Relaxed crystal structures

Li2CaCu2As2 (R-3m), relaxed in r2SCAN:
{"group": "R-3m", "cell": {"a": 4.142, "c": 23.689}, "sites": [["Li", "6c", 0, 0, 0.1376], ["Ca", "3a", 0, 0, 0], ["Cu", "6c", 0, 0, 0.4233], ["As", "6c", 0, 0, 0.2499]]}

Na6As (R-3m), relaxed in PBEsol:
{"group": "R-3m", "cell": {"a": 5.289, "c": 23.861}, "sites": [["As", "3a", 0, 0, 0], ["Na", "6c", 0, 0, 0.1298], ["Na", "6c", 0, 0, 0.2952], ["Na", "6c", 0, 0, 0.4253]]}

Li4Pd2As (R-3m), relaxed in r2SCAN:
{"group": "R-3m", "cell": {"a": 4.231, "c": 18.559}, "sites": [["As", "3a", 0, 0, 0], ["Li", "6c", 0, 0, 0.1421], ["Li", "6c", 0, 0, 0.2862], ["Pd", "6c", 0, 0, 0.4259]]}

Li2PdAs (Fm-3m), relaxed in r2SCAN:
{"group": "Fm-3m", "cell": {"a": 6.014}, "sites": [["As", "4a", 0, 0, 0], ["Pd", "4b", 0.5, 0.5, 0.5], ["Li", "8c", 0.25, 0.25, 0.25]]}

Y3Ga2As2 (R-3m), relaxed in r2SCAN:
{"group": "R-3m", "cell": {"a": 4.134, "c": 32.742}, "sites": [["Y", "3a", 0, 0, 0], ["Ga", "6c", 0, 0, 0.1613], ["As", "6c", 0, 0, 0.2823], ["Y", "6c", 0, 0, 0.4336]]}

Ca6As (R-3m), relaxed in r2SCAN:
{"group": "R-3m", "cell": {"a": 4.133, "c": 58.946}, "sites": [["As", "3a", 0, 0, 0], ["Ca", "6c", 0, 0, 0.1395], ["Ca", "6c", 0, 0, 0.3073], ["Ca", "6c", 0, 0, 0.4191]]}

Li2YCu2As2 (R-3m), relaxed in PBEsol:
{"group": "R-3m", "cell": {"a": 4.054, "c": 22.619}, "sites": [["Li", "6c", 0, 0, 0.1431], ["Y", "3a", 0, 0, 0], ["Cu", "6c", 0, 0, 0.4342], ["As", "6c", 0, 0, 0.2558]]}

Li2YZn2As2 (R-3m), relaxed in r2SCAN:
{"group": "R-3m", "cell": {"a": 4.259, "c": 23.013}, "sites": [["Li", "6c", 0, 0, 0.144], ["Y", "3a", 0, 0, 0], ["Zn", "6c", 0, 0, 0.4441], ["As", "6c", 0, 0, 0.2577]]}

Li2CaZn2As2 (R-3m), relaxed in r2SCAN:
{"group": "R-3m", "cell": {"a": 4.195, "c": 24.276}, "sites": [["Li", "6c", 0, 0, 0.1464], ["Ca", "3a", 0, 0, 0], ["Zn", "6c", 0, 0, 0.4477], ["As", "6c", 0, 0, 0.2574]]}

Li2ScCu2As2 (R-3m), relaxed in PBEsol:
{"group": "R-3m", "cell": {"a": 3.998, "c": 21.778}, "sites": [["Li", "6c", 0, 0, 0.1432], ["Sc", "3a", 0, 0, 0], ["Cu", "6c", 0, 0, 0.4337], ["As", "6c", 0, 0, 0.2608]]}

Li2SrCu2As2 (R-3m), relaxed in PBEsol:
{"group": "R-3m", "cell": {"a": 4.157, "c": 24.206}, "sites": [["Li", "6c", 0, 0, 0.139], ["Sr", "3a", 0, 0, 0], ["Cu", "6c", 0, 0, 0.4296], ["As", "6c", 0, 0, 0.2469]]}

Li2CaCu2As2 (R-3m), relaxed in PBEsol:
{"group": "R-3m", "cell": {"a": 4.116, "c": 23.373}, "sites": [["Li", "6c", 0, 0, 0.1383], ["Ca", "3a", 0, 0, 0], ["Cu", "6c", 0, 0, 0.4249], ["As", "6c", 0, 0, 0.2508]]}

Li2SrCu2As2 (R-3m), relaxed in r2SCAN:
{"group": "R-3m", "cell": {"a": 4.192, "c": 24.573}, "sites": [["Li", "6c", 0, 0, 0.1383], ["Sr", "3a", 0, 0, 0], ["Cu", "6c", 0, 0, 0.4279], ["As", "6c", 0, 0, 0.2461]]}
